Relaxed surfaces of Te3Ba2In2 (R-3m)

Miller indices refer to the conventional cell with roughly a = 4.8 Å, c = 39.9 Å. A slab's termination, or an adsorbate's site, needn't be the most stable one. Unless it was free, the lattice is the bulk crystal's, which may come from another functional.

A (0001) slab (2 Ba, 2 In and 3 Te atoms), relaxed in r2SCAN+rVV10:
7
Lattice="4.8141 0 0 -2.4071 4.1692 0 0 0 27.3757" pbc="T T F"
In 0 0 7.826
Te 0 2.779 9.51
Ba 2.407 1.39 11.602
Te 0 0 13.688
Ba 0 2.779 15.773
Te 2.407 1.39 17.866
In 0 0 19.549

A (1 0 -1 10) slab (8 Ba, 8 In and 12 Te atoms), relaxed in r2SCAN+rVV10:
28
Lattice="4.8141 0 0 0 19.2176 0 0 0 27.0506" pbc="T T F"
In 0 3.948 7.903
Te 2.407 1.849 8.2
Ba 0 18.639 8.66
Te 2.407 16.151 9.087
Ba 0 13.807 9.732
Te 2.407 11.367 10.291
In 2.407 7.039 10.824
In 0 9.369 10.925
Te 0 4.934 11.074
Ba 2.407 2.47 11.559
Te 0 19.204 12.037
Ba 2.407 16.778 12.55
In 2.407 12.151 13.133
Te 0 14.282 13.127
Te 2.407 7.951 13.924
In 0 10.081 13.918
Ba 0 5.454 14.501
Te 2.407 3.029 15.013
Ba 0 0.545 15.492
Te 2.407 17.299 15.976
In 2.407 12.864 16.125
In 0 15.194 16.227
Te 0 10.865 16.76
Ba 2.407 8.425 17.319
Te 0 6.081 17.963
Ba 2.407 3.593 18.39
Te 0 1.166 18.85
In 2.407 18.285 19.148

A (10-17) slab (8 Ba, 8 In and 12 Te atoms), relaxed in r2SCAN+rVV10:
28
Lattice="4.8141 0 0 -2.4071 16.4566 0 0 0 26.3335" pbc="T T F"
Te 0 9.065 7.977
Ba 2.407 11.585 8.001
Te 0 14.08 7.983
In 2.407 16.188 8.142
Ba 2.407 6.605 8.185
Te 0 4.138 8.415
In 2.407 2.082 8.608
Te 0 0.152 11.369
Te 2.407 11.557 11.437
Ba 0 14.074 11.397
In 0 4.386 11.475
Ba 0 9.071 11.474
Te 2.407 6.542 11.614
In 2.407 2.236 11.684
In 2.407 6.827 14.65
Te 2.407 2.521 14.72
In 0 4.677 14.859
Ba 2.407 11.445 14.936
Te 0 13.962 14.897
Ba 2.407 16.448 14.859
Te 0 8.911 14.964
In 2.407 6.981 17.726
Te 0 4.925 17.918
Ba 2.407 2.458 18.148
In 0 9.332 18.192
Ba 0 13.934 18.332
Te 2.407 11.44 18.351
Te -2.407 16.455 18.356

A (10-14) slab (8 Ba, 8 In and 12 Te atoms), relaxed in r2SCAN+rVV10:
28
Lattice="4.8141 0 0 0 14.3904 0 0 0 30.5561" pbc="T T F"
In 0 2.661 8.356
Te 2.407 4.711 8.671
Ba 0 7.139 9.072
Te 2.407 9.606 9.398
Ba 0 12.033 9.98
Te 2.407 0.094 10.581
In 0 2.041 11.365
In 2.407 4.242 11.67
Te 0 6.271 12.385
Ba 2.407 8.732 12.785
Te 0 11.18 13.305
Ba 2.407 13.611 13.872
Te 0 1.688 14.379
In 2.407 3.761 14.924
In 0 5.798 15.632
Te 2.407 7.871 16.177
Ba 0 10.338 16.684
Te 2.407 12.769 17.252
Ba 0 0.827 17.772
Te 2.407 3.288 18.171
In 0 5.317 18.886
In 2.407 7.518 19.191
Te 0 9.465 19.975
Ba 2.407 11.916 20.576
Te 0 14.343 21.158
Ba 2.407 2.42 21.484
Te 0 4.848 21.885
In 2.407 6.898 22.2
